Relaxed structures: amorphous SiO2/HfO2 with an oxide layer of 75% V and 25% Ag

Each slab has the added oxide between SiO2 below and HfO2 above. Learned potentials melted, quenched and relaxed it. DFT then relaxed only its middle, for up to 12 steps.

A slab (Ag2Hf24O112Si24V6), relaxed in r2SCAN:
168
Lattice="10.5 0 0 0 10.5 0 0 0 30" pbc="T T F"
O 1.71 0.561 5.463
O 2.025 3.406 5.59
O 9.518 6.581 5.843
O 8.828 3.955 5.902
O 2.77 6.049 5.853
O 10.242 9.147 5.937
O 4.935 7.755 5.966
O 2.35 8.626 5.971
Si 1.447 2 6.184
O 10.325 1.927 6.307
Si 1.227 9.735 6.306
O 7.623 1.511 6.411
Si 3.375 7.465 6.421
O 7.717 8.217 6.517
Si 2.111 4.739 6.567
Si 9.323 7.994 6.625
Si 8.882 2.516 6.678
Si 9.522 5.212 6.685
Si 6.15 8.318 6.937
O 5.924 9.937 7.03
O 0.576 4.932 7.065
Si 6.875 0.625 7.578
O 2.175 1.933 7.641
O 3.033 4.495 7.862
O 1.116 10.161 7.896
O 3.365 7.484 8.046
O 8.635 5.38 8.053
O 9.944 7.774 8.131
O 8.842 2.826 8.276
O 5.944 7.46 8.317
O 8.086 10.448 8.423
O 5.98 1.523 8.57
Si 1.67 0.915 8.793
Si 8.258 4.146 9.028
Si 4.543 7.228 9.136
O 6.67 3.954 9.251
Si 3.377 4.436 9.42
Si 5.777 2.677 9.676
O 4.25 3.116 9.678
Si 10.143 7.97 9.702
O 2.793 0.288 9.763
O 0.766 1.854 9.796
O 4.227 5.773 9.79
Si 8.35 10.128 10.008
O 9.836 9.519 10.075
O 2.06 4.182 10.33
O 1.121 7.7 10.325
O 4.669 8.307 10.323
O 9.022 7.052 10.444
O 8.962 4.31 10.457
O 7.347 9 10.67
O 8.313 0.939 10.928
Si 1.378 2.845 10.966
O 6.119 2.216 11.183
Si 2.662 0.373 11.385
Si 7.822 7.61 11.408
O 6.723 6.455 11.737
O 2.404 1.903 11.817
Si 1.546 8.213 11.826
Si 4.391 8.722 11.85
O 1.491 9.85 11.903
O 4.065 10.315 11.941
Si 7.402 1.708 12.02
O 0.294 3.361 12.017
Si 9.342 4.035 11.994
O 3.069 7.854 12.224
O 8.303 2.937 12.589
O 8.57 7.941 12.825
O 9.361 5.386 12.886
O 0.619 7.436 12.872
O 5.592 8.603 12.934
O 6.96 0.799 13.276
V 6.111 5.864 13.396
Si 9.683 6.905 13.383
O 6.324 4.276 13.597
O 4.38 6.111 13.761
V 6.06 9.949 14.078
O 6.941 6.535 14.664
O 4.737 0.025 14.855
Ag 7.668 3.13 15.02
O 9.752 6.969 15.002
O 9.93 2.441 15.187
O 7.032 9.213 15.197
V 3.807 6.565 15.376
O 2.103 7.219 15.467
Ag 2.709 10.449 15.477
O 4.791 7.789 15.864
V 0.572 6.679 16.148
O 0.735 0.077 16.307
O 4.209 5.263 16.319
V 9.967 1.316 16.367
O 0.807 5.081 16.39
Hf 6.9 7.532 16.547
O 8.364 0.741 16.57
O 8.031 5.734 17.046
O 8.323 8.291 17.611
O 0.216 7.167 17.751
O 10.417 1.941 17.955
O 6.03 9.154 17.986
O 5.88 6.632 18.074
O 2.81 9.219 18.129
O 2.883 1.233 18.186
O 6.111 1.181 18.217
O 2.735 3.954 18.219
O 6.404 4.09 18.248
O 2.791 6.423 18.293
Hf 7.768 10.301 18.335
O 9.624 4.432 18.497
Hf 4.453 5.137 18.484
Hf 1.173 10.474 18.473
V 7.942 5.045 18.578
Hf 1.129 5.142 18.578
O 9.763 9.93 18.641
Hf 4.46 10.42 18.594
Hf 9.668 8.087 19.544
Hf 6.289 2.541 19.708
Hf 2.769 2.559 19.717
Hf 2.715 7.818 19.709
Hf 6.147 7.813 19.715
Hf 9.755 2.683 19.775
O 8.021 6.361 19.809
O 4.547 3.646 19.906
O 1.037 8.941 19.907
O 8.075 1.18 19.973
O 1.02 3.703 20.038
O 4.486 8.958 20.032
O 7.834 8.952 20.039
O 7.974 3.68 20.056
O 0.95 6.427 20.147
O 4.489 1.138 20.21
O 1.05 1.171 20.152
O 4.543 6.365 20.183
O 2.751 2.268 21.814
O 6.251 2.275 21.82
O 9.745 2.272 21.808
O 2.76 7.517 21.809
O 6.266 7.523 21.813
O 9.75 7.518 21.805
O 2.756 4.989 22.01
O 6.255 4.996 22.016
O 9.755 4.99 22.006
O 2.758 10.241 22.002
O 6.256 10.245 22.009
O 9.753 10.244 21.998
Hf 1.004 0.857 22.287
Hf 4.506 0.86 22.3
Hf 8.004 0.864 22.294
Hf 1.005 6.103 22.291
Hf 4.506 6.108 22.299
Hf 8.008 6.111 22.295
Hf 2.752 3.518 23.402
Hf 6.253 3.525 23.406
Hf 9.752 3.519 23.398
Hf 2.758 8.771 23.392
Hf 6.261 8.773 23.398
Hf 9.756 8.772 23.388
O 0.997 2.223 23.763
O 4.499 2.226 23.776
O 8.004 2.23 23.771
O 1.003 4.666 23.826
O 4.5 4.669 23.83
O 8.005 4.673 23.827
O 1.006 7.475 23.758
O 4.511 7.476 23.768
O 8.016 7.479 23.77
O 1.007 9.917 23.813
O 4.506 9.917 23.822
O 8.009 9.923 23.82

A slab (Ag2Hf24O112Si24V6), relaxed in r2SCAN:
168
Lattice="10.5 0 0 0 10.5 0 0 0 30" pbc="T T F"
O 8.546 9.016 5.389
O 9.991 1.163 5.586
O 8.214 6.169 5.619
O 1.482 3.083 6.014
O 9.409 3.753 6.032
Si 9.007 10.452 6.14
O 6.736 4.058 6.215
Si 7.879 7.685 6.152
O 2.165 5.665 6.298
O 6.249 7.796 6.308
O 7.59 0.715 6.357
Si 10.462 2.546 6.375
Si 8.198 4.75 6.462
O 4.088 3.887 6.635
O 3.49 7.952 6.601
Si 2.477 4.132 6.782
O 5.176 10.099 6.824
Si 4.969 8.501 7.046
Si 2.273 7.023 7.196
O 0.841 7.789 7.245
Si 5.566 3.624 7.263
Si 6.334 0.602 7.376
O 9.816 9.944 7.466
O 5.664 2.043 7.576
O 8.616 7.689 7.59
O 10.492 2.224 7.958
Si 10.016 8.405 7.966
O 8.33 4.993 8.078
O 2.137 4.033 8.367
O 4.992 8.235 8.634
O 6.987 0.029 8.741
O 5.89 4.426 8.662
O 2.608 6.528 8.721
Si 7.31 4.896 9.342
Si 0.109 1.566 9.414
Si 3.657 7.65 9.525
O 10.266 8.053 9.5
O 1.032 0.26 9.645
O 9.097 1.3 9.904
Si 1.874 3.935 9.936
O 2.691 8.88 9.954
Si 7.839 0.301 10.084
O 7.223 6.283 10.162
O 0.865 2.705 10.255
O 7.856 3.791 10.414
O 3.337 3.635 10.554
O 8.425 9.424 10.65
Si 1.74 9.867 10.825
O 1.161 5.048 10.95
O 4.272 7.031 10.878
Si 9.701 8.493 10.94
O 6.855 0.872 11.208
O 0.492 9.156 11.644
Si 7.595 6.64 11.715
O 9.08 7.292 11.808
O 2.502 0.164 11.993
Si 8.183 3.822 12.011
Si 3.487 3.282 12.12
Si 4.822 7.783 12.23
O 4.562 9.353 12.153
O 4.14 1.863 12.319
O 9.774 3.61 12.312
O 6.425 7.544 12.327
Si 0.721 4.366 12.385
O 7.754 5.275 12.562
Si 4.111 0.285 12.847
Si 6.946 1.18 12.791
O 1.966 3.351 12.783
O 4.491 4.397 12.754
O 7.275 2.785 12.851
O 5.682 0.582 13.542
O 4.052 7.072 13.494
O 8.254 0.547 13.558
O 0.647 5.401 13.651
Ag 1.173 0.966 13.772
V 4.526 5.471 14.143
O 3.41 0.073 14.351
O 6.042 5.665 14.62
V 8.538 0.726 15.295
V 0.226 5.001 15.34
Ag 7.334 4.189 15.442
O 3.724 4.561 15.372
O 10.242 0.559 15.53
O 10.438 3.398 15.514
O 9.199 5.734 15.879
O 7.531 7.787 15.926
O 8.194 2.246 15.985
V 3.77 10 15.984
O 2.109 2.143 16.061
O 5.124 9.002 16.135
O 10.121 8.468 16.333
O 7.6 10.255 16.252
O 2.442 9.017 16.426
O 1.325 5.446 16.504
O 5.772 2.646 16.649
Hf 3.803 2.961 16.599
V 8.901 7.318 16.668
Hf 0.427 1.839 17.018
O 4.028 0.759 17.063
Hf 6.503 8.934 17.643
O 6.515 5.633 17.764
Hf 1.058 8.57 17.796
Hf 7.151 2.033 17.955
O 1.34 0.244 18.079
O 9.197 1.339 18.215
O 3.139 3.943 18.2
O 10.394 6.829 18.238
O 8.114 7.769 18.273
O 0.488 3.403 18.383
O 2.401 7.129 18.483
O 8.112 3.756 18.625
O 6.961 0.101 18.717
Hf 1.316 5.289 18.677
O 5.188 8.186 18.913
V 6.646 4.913 19.174
O 5.761 3.171 19.252
O 10.461 9.15 19.564
Hf 8.848 0.136 19.922
Hf 9.606 3.254 19.941
Hf 3.815 7.282 19.911
Hf 1.708 0.319 20.017
Hf 3.976 3.691 20.012
O 5.101 5.485 19.991
Hf 9.244 7.222 19.954
O 10.353 5.221 20.116
O 7.767 5.735 20.321
O 0.09 1.444 20.353
O 2.821 1.953 20.386
O 2.622 5.332 20.385
O 2.646 8.984 20.425
O 8.009 1.918 20.492
O 8.067 8.838 20.541
O 3.931 0.156 22.098
O 9.183 0.158 22.107
O 3.93 3.66 22.1
O 9.18 3.661 22.107
O 3.932 7.159 22.098
O 9.183 7.157 22.105
O 1.403 0.163 22.298
O 6.655 0.165 22.297
O 1.402 3.663 22.295
O 6.655 3.664 22.298
O 1.404 7.162 22.297
O 6.656 7.164 22.3
Hf 2.518 1.914 22.582
Hf 7.77 1.914 22.59
Hf 2.519 5.413 22.583
Hf 7.77 5.414 22.592
Hf 2.52 8.913 22.583
Hf 7.771 8.914 22.591
Hf 5.182 0.162 23.683
Hf 10.435 0.162 23.69
Hf 5.183 3.663 23.684
Hf 10.435 3.662 23.689
Hf 5.183 7.163 23.685
Hf 10.435 7.162 23.689
O 1.081 1.914 24.111
O 3.888 1.911 24.053
O 6.329 1.913 24.111
O 9.139 1.914 24.063
O 1.083 5.412 24.11
O 3.89 5.414 24.055
O 6.33 5.412 24.112
O 9.14 5.414 24.065
O 1.082 8.914 24.11
O 3.889 8.911 24.056
O 6.329 8.915 24.111
O 9.141 8.91 24.064

A slab (Ag2Hf24O112Si24V6), relaxed in r2SCAN:
168
Lattice="10.5 0 0 0 10.5 0 0 0 30" pbc="T T F"
O 1.194 2.421 5.406
O 9.444 0.815 5.765
O 3.773 2.955 5.831
O 1.853 4.984 5.788
O 1.628 7.661 5.883
O 5.391 8.342 6.04
Si 2.246 3.444 6.123
O 3.962 6.274 6.11
O 7.312 9.922 6.064
O 5.031 0.62 6.18
Si 0.433 1.247 6.227
O 1.341 10.381 6.184
O 9.752 8.802 6.354
Si 2.404 6.354 6.478
O 6.418 5.698 6.611
Si 0.856 8.887 6.622
Si 8.786 10.09 6.617
Si 4.861 2.137 6.738
O 6.269 3.005 6.75
Si 5.823 9.786 6.653
Si 5.295 6.881 6.753
Si 6.443 4.4 7.603
O 0.125 1.775 7.731
O 2.088 3.343 7.722
O 2.34 6.485 8.107
O 1.108 8.76 8.219
O 8.699 10.322 8.232
O 4.353 1.982 8.289
O 5.719 9.681 8.282
O 5.27 7.155 8.355
O 5.158 4.375 8.598
O 7.704 4.504 8.634
Si 0.986 2.712 8.711
Si 1.553 7.498 9.121
Si 5.941 8.342 9.211
Si 4.519 3.138 9.406
O 0.121 3.906 9.358
O 7.505 8.39 9.55
Si 8.232 9.872 9.716
O 0.428 6.601 9.821
O 1.436 1.687 9.912
O 3.211 3.81 10.063
O 2.611 8.063 10.153
Si 7.86 4.526 10.272
O 7.255 0.492 10.389
Si 0.213 5.118 10.43
O 5.381 2.448 10.573
O 5.109 8.57 10.604
O 3.34 0.086 10.717
O 7.848 3.018 10.841
O 9.43 9.563 10.756
O 9.191 5.181 10.94
O 6.74 5.535 10.935
Si 3.598 8.996 11
Si 2.197 1.124 11.227
Si 6.769 1.843 11.159
Si 2.738 3.954 11.607
O 1.319 4.758 11.56
O 2.616 2.419 12.103
O 8.173 7.779 12.289
Si 9.376 8.909 12.259
O 1.361 0.26 12.373
O 3.855 4.716 12.447
V 7.028 6.446 12.446
O 0.389 8.299 12.496
O 3.086 8.708 12.517
O 6.602 1.666 12.749
O 5.394 6.757 13.023
Si 1.632 9.209 13.021
O 9.078 9.995 13.384
O 7.663 5.416 13.51
O 10.417 2.334 13.582
O 4.247 0.589 13.717
Si 4.333 5.646 13.681
Ag 9.175 3.971 13.872
V 5.689 1.029 14.188
V 0.906 1.217 14.295
O 2.938 6.258 14.278
O 1.564 9.588 14.56
O 6.535 10.123 14.64
O 5.159 4.856 14.787
O 2.09 1.992 15.001
O 0.482 5.805 15.345
Hf 8.496 10.292 15.29
O 10.405 0.588 15.685
O 8.1 1.731 15.745
O 5.556 2.067 15.694
V 1.984 6.102 15.761
O 9.649 8.614 15.924
O 4.77 7.241 16.191
Hf 6.061 5.757 16.34
O 7.602 6.873 16.342
Si 6.899 2.407 16.547
O 2.041 7.654 16.629
Hf 0.861 9.474 16.565
O 7.169 4.012 16.805
O 2.539 4.807 16.851
O 3.056 10.069 16.879
O 7.788 9.766 17.183
Hf 3.943 8.326 17.474
Hf 8.639 7.94 17.635
O 1.025 0.532 18.055
O 6.848 2.029 18.175
V 2.697 0.625 18.26
O 3.385 2.135 18.259
O 0.011 8.649 18.312
O 5.712 5.557 18.369
O 5.469 9.36 18.418
O 0.839 3.027 18.524
V 1.865 4.382 18.454
O 0.811 5.684 18.644
O 8.48 6.008 18.937
Hf 7.197 0.088 18.962
Hf 7.278 4.24 18.952
O 3.729 7.458 19.27
O 8.211 8.816 19.547
O 3.141 4.612 19.607
O 3.086 10.115 19.623
O 8.955 0.78 19.674
O 8.845 3.688 19.999
Hf 4.722 5.811 20.135
Hf 10.296 2.238 20.173
Hf 10.023 5.637 20.231
Hf 10.068 9.358 20.169
Ag 4.178 2.361 20.259
Hf 4.722 9.122 20.305
O 6.002 0.207 20.631
O 6.049 4.235 20.567
O 0.284 7.481 20.735
O 0.713 0.491 20.774
O 0.702 4.044 20.809
O 5.79 7.446 20.779
O 4.684 2.234 22.372
O 9.934 2.235 22.37
O 4.683 5.737 22.37
O 9.933 5.737 22.369
O 4.683 9.234 22.369
O 9.934 9.237 22.368
O 1.962 2.228 22.566
O 7.212 2.229 22.567
O 1.962 5.726 22.566
O 7.212 5.727 22.568
O 1.962 9.228 22.566
O 7.212 9.228 22.565
Hf 0.848 0.478 22.855
Hf 6.099 0.477 22.854
Hf 0.849 3.978 22.854
Hf 6.099 3.979 22.855
Hf 0.85 7.478 22.852
Hf 6.099 7.478 22.854
Hf 3.435 2.227 23.956
Hf 8.686 2.228 23.956
Hf 3.434 5.727 23.955
Hf 8.685 5.728 23.954
Hf 3.435 9.226 23.954
Hf 8.685 9.228 23.955
O 4.73 0.479 24.326
O 9.98 0.483 24.328
O 4.73 3.982 24.327
O 9.98 3.983 24.324
O 4.73 7.482 24.327
O 9.981 7.483 24.325
O 2.29 0.477 24.38
O 7.54 0.478 24.379
O 2.289 3.977 24.38
O 7.54 3.978 24.383
O 2.289 7.476 24.378
O 7.54 7.478 24.38

A slab (Ag2Hf24O112Si24V6), relaxed in r2SCAN:
168
Lattice="10.5 0 0 0 10.5 0 0 0 30" pbc="T T F"
O 4.05 3.231 5.447
O 6.595 4.036 5.52
O 1.349 4.02 5.7
O 7.47 6.649 5.71
O 6.12 1.372 5.857
O 3.249 5.728 5.93
O 5.039 7.69 5.865
Si 5.555 2.891 6.032
O 9.084 4.483 6.119
O 6.96 9.418 6.067
Si 2.902 4.169 6.18
Si 7.578 5.099 6.284
Si 6.583 7.89 6.347
O 8.576 0.774 6.539
Si 0.034 3.964 6.684
Si 3.808 7.034 6.694
Si 7.029 0.372 6.793
O 2.605 8.134 6.804
O 0.534 10.145 7.036
O 0.008 2.388 7.072
Si 9.966 0.881 7.349
O 5.448 2.96 7.638
Si 1.488 8.949 7.69
O 2.979 3.756 7.771
O 6.995 5.216 7.82
O 0.316 5.029 7.876
O 6.71 7.757 7.971
O 4.504 6.445 8.068
O 0.514 7.755 8.246
O 6.599 0.377 8.418
Si 6.077 6.374 8.538
Si 4.164 3.02 8.595
O 2.411 9.719 8.775
O 9.461 0.794 8.878
Si 0.559 6.25 8.887
O 3.743 1.508 9.004
O 2.057 6.277 9.546
Si 2.587 0.604 9.623
O 1.251 1.511 9.716
Si 6.831 0.147 9.984
O 4.467 3.784 9.989
O 5.844 5.985 10.085
O 10.04 6.01 10.093
Si 10.355 0.89 10.253
O 7.144 1.642 10.537
O 7.921 9.524 10.499
O 5.44 10.116 10.539
O 8.281 4.129 10.645
O 3.777 8.16 10.714
Si 2.69 6.969 10.875
Si 4.891 5 10.973
O 0.272 10.013 10.993
O 2.969 0.15 11.118
Si 8.904 5.562 11.132
O 7.911 6.838 11.113
O 9.607 1.885 11.296
Si 8.149 2.64 11.294
Si 4.166 9.598 11.341
O 3.569 5.772 11.547
O 1.441 7.662 11.669
Si 8.023 8.358 11.655
Si 0.471 8.874 12.152
O 5.723 4.475 12.257
O 9.454 8.387 12.402
O 9.447 5.346 12.657
O 6.851 8.59 12.715
O 7.664 2.796 12.822
O 4.462 9.632 12.911
Si 6.317 3.528 13.439
O 0.696 3.424 13.543
O 1.022 9.394 13.582
Si 5.806 9.287 13.722
O 5.213 2.375 13.789
Ag 10.02 1.651 13.945
V 10.491 4.809 13.986
O 1.285 6.017 14.14
O 6.472 10.497 14.528
O 5.252 8.106 14.741
O 6.796 4.253 14.788
O 9.456 10.211 14.953
V 0.438 9.468 15.31
V 4.895 1.769 15.442
O 9.755 4.576 15.537
O 3.977 0.375 15.617
V 2.222 6.499 15.553
O 2.275 8.232 15.649
O 3.704 5.746 15.697
O 8.732 1.999 15.841
O 7.65 8.537 15.976
Hf 7.772 0.312 16.128
O 1.291 0.074 16.201
O 4.058 3.015 16.164
V 6.111 8.021 16.243
O 6.329 1.796 16.442
Hf 7.738 3.668 16.487
O 10.242 8.356 16.546
O 1.366 5.834 16.807
O 5.849 6.526 16.977
Hf 3.264 9.484 17.063
O 5.443 9.293 17.268
Hf 4.343 4.675 17.402
O 8.296 5.591 17.387
Hf 10.167 5.123 17.716
O 6.235 4.094 17.793
Ag 0.764 1.551 17.932
O 8.079 0.035 18.128
O 9.136 3.357 18.113
V 9.672 8.281 18.24
O 2.755 3.884 18.34
O 3.272 7.909 18.261
O 2.763 0.279 18.394
O 7.992 7.843 18.528
O 10.433 6.915 18.74
Hf 6.782 6.023 18.881
O 4.762 5.565 19.167
Hf 6.656 9.454 19.223
O 10.365 9.534 19.158
O 0.235 4.608 19.627
O 5.37 0.311 19.712
O 5.771 7.715 19.789
O 0.067 2.004 20.126
Hf 2.016 3.844 20.113
Hf 3.794 7.219 20.078
Hf 3.539 0.333 20.243
Hf 9.057 3.561 20.205
Hf 9.306 0.427 20.292
O 7.827 5.185 20.372
O 7.984 1.934 20.649
O 2.741 2.082 20.744
O 2.629 5.63 20.712
O 2.911 9.005 20.725
O 7.929 9.447 20.712
O 4.001 0.302 22.367
O 9.249 0.303 22.36
O 3.998 3.799 22.368
O 9.247 3.8 22.362
O 3.996 7.297 22.361
O 9.245 7.298 22.356
O 6.715 7.299 22.55
O 1.471 0.302 22.561
O 6.718 0.298 22.558
O 1.468 3.8 22.561
O 6.717 3.797 22.56
O 1.464 7.3 22.55
Hf 7.833 2.049 22.845
Hf 7.831 5.549 22.839
Hf 2.582 5.551 22.845
Hf 2.582 9.049 22.843
Hf 7.831 9.048 22.837
Hf 2.584 2.051 22.852
Hf 10.495 0.298 23.948
Hf 5.245 7.297 23.945
Hf 10.493 7.299 23.942
Hf 5.246 0.296 23.952
Hf 5.245 3.798 23.953
Hf 10.493 3.799 23.95
O 3.947 2.052 24.331
O 9.196 2.051 24.322
O 3.946 5.552 24.323
O 9.194 5.554 24.318
O 3.948 9.047 24.317
O 9.197 9.05 24.313
O 1.138 2.05 24.375
O 6.39 2.046 24.371
O 6.39 5.55 24.367
O 1.137 5.552 24.369
O 1.139 9.046 24.367
O 6.391 9.045 24.367

A slab (Ag2Hf24O112Si24V6), relaxed in r2SCAN:
168
Lattice="10.5 0 0 0 10.5 0 0 0 30" pbc="T T F"
O 5.556 5.339 5.466
O 2.915 6.08 5.493
O 3.831 10.454 5.505
O 4.749 7.971 5.586
O 6.627 9.704 5.609
O 1.243 9.675 5.74
O 7.293 3.114 6.018
Si 4.431 6.442 5.971
O 9.223 9.119 6.008
Si 5.069 9.499 6.045
O 1.045 4.351 6.127
O 0.517 7.113 6.125
Si 2.395 0.167 6.303
O 1.891 1.73 6.358
O 9.864 2.401 6.429
Si 1.555 5.878 6.382
Si 6.113 4.17 6.464
Si 0.204 8.68 6.516
Si 7.862 9.688 6.686
Si 0.844 2.901 6.863
O 4.822 3.277 6.936
Si 8.362 2.306 6.995
O 8.015 0.734 7.174
O 4.457 6.346 7.585
O 5.171 9.845 7.644
O 6.718 4.893 7.803
O 2.683 10.059 7.79
O 7.599 8.615 7.901
O 1.917 5.953 7.963
O 0.293 8.938 8.123
Si 4.509 2.993 8.516
O 8.348 3.036 8.466
O 0.941 3.118 8.476
Si 3.371 5.82 8.648
Si 4.021 10.445 8.626
O 3.85 1.557 8.715
Si 7.117 3.914 9.047
O 3.652 4.265 9.066
O 5.876 2.94 9.372
Si 7.614 8.583 9.568
Si 0.216 8.515 9.717
O 3.587 6.791 9.939
Si 0.852 2.893 10.046
O 9.148 8.633 10.073
O 6.933 7.261 10.231
O 3.628 10.053 10.151
O 7.53 4.753 10.326
O 0.722 7.05 10.255
O 6.835 9.837 10.275
O 9.903 2.322 10.399
O 1.916 1.733 10.456
O 1.055 9.657 10.515
O 1.1 4.358 10.68
Si 2.244 0.195 10.805
Si 6.843 5.944 11.182
Si 1.003 5.838 11.342
O 7.575 1.575 11.449
O 5.272 5.611 11.502
Si 3.911 6.519 11.518
Si 6.946 0.105 11.716
Si 9.095 2.091 11.77
O 2.467 6.019 12.068
O 5.378 0.295 12.307
O 2.58 0.328 12.408
O 10.315 5.846 12.421
O 8.979 3.543 12.467
O 9.88 0.957 12.591
O 7.7 5.933 12.557
O 4.36 7.705 12.579
O 7.724 9.873 12.892
Si 9.018 5.066 13.009
V 4.021 0.485 13.33
Hf 9.154 0.03 14.198
O 4.185 1.895 14.228
V 4.269 8.006 14.34
O 10.052 8.788 14.534
O 3.776 9.705 14.456
O 9.104 4.866 14.612
O 1.159 3.663 14.656
O 9.51 1.866 14.97
O 3.219 7.043 15.042
V 10.146 3.437 15.2
O 5.712 8.089 15.321
O 6.649 2.613 15.519
O 7.45 10.367 15.525
V 5.126 2.156 15.862
Si 9.902 8.474 16.125
Ag 1.729 5.424 16.308
O 8.212 8.051 16.272
V 6.872 9.059 16.334
O 5.025 0.581 16.601
Ag 7.603 4.331 16.73
O 10.066 9.975 16.746
O 4.51 3.412 16.788
O 0.035 7.163 16.785
O 10.181 3.638 16.864
O 6.608 9.359 18.065
O 4.423 8.04 18.323
O 8.853 5.226 18.537
O 8.947 1.69 18.596
O 0.925 5.188 18.636
O 3.634 5.325 18.646
Hf 5.007 0.216 18.696
O 0.936 1.692 18.657
O 3.704 1.79 18.67
O 6.199 1.89 18.669
O 6.045 5.36 18.657
O 1.029 8.657 18.708
O 9.021 8.661 18.706
Hf 10.139 10.463 18.789
Hf 10.105 3.414 18.9
Hf 4.798 3.522 18.943
Hf 10.153 6.941 18.865
V 4.704 6.704 19.221
O 3.434 10.257 19.948
Hf 2.271 1.658 20.102
Hf 7.579 1.734 20.128
Hf 7.52 5.239 20.107
Hf 7.586 8.784 20.101
Hf 2.183 5.167 20.165
Hf 2.227 8.709 20.213
O 3.362 3.49 20.394
O 8.63 3.497 20.367
O 8.583 6.958 20.393
O 8.687 10.465 20.372
O 3.417 6.952 20.463
O 6.02 7.103 20.466
O 6.115 10.437 20.473
O 0.858 3.459 20.588
O 6.088 3.549 20.593
O 0.857 6.922 20.6
O 0.924 10.434 20.593
O 1.988 1.721 22.253
O 7.238 1.721 22.252
O 1.99 5.221 22.256
O 7.239 5.223 22.253
O 1.992 8.716 22.258
O 7.24 8.719 22.254
O 4.712 1.729 22.447
O 9.961 1.72 22.446
O 4.71 5.232 22.449
O 9.962 5.224 22.45
O 4.712 8.727 22.449
O 9.964 8.721 22.449
Hf 0.577 3.472 22.736
Hf 5.827 3.48 22.735
Hf 0.581 6.973 22.741
Hf 5.829 6.978 22.738
Hf 0.578 10.472 22.736
Hf 5.827 10.477 22.735
Hf 3.241 1.728 23.837
Hf 8.489 1.72 23.836
Hf 3.241 5.228 23.841
Hf 8.492 5.222 23.838
Hf 3.244 8.725 23.842
Hf 8.493 8.721 23.838
O 1.945 3.478 24.211
O 7.195 3.476 24.21
O 1.95 6.972 24.217
O 7.2 6.973 24.212
O 1.946 10.477 24.211
O 7.194 10.475 24.21
O 4.388 3.479 24.262
O 9.637 3.47 24.259
O 4.393 6.98 24.268
O 9.642 6.973 24.266
O 4.388 10.479 24.26
O 9.637 10.471 24.26
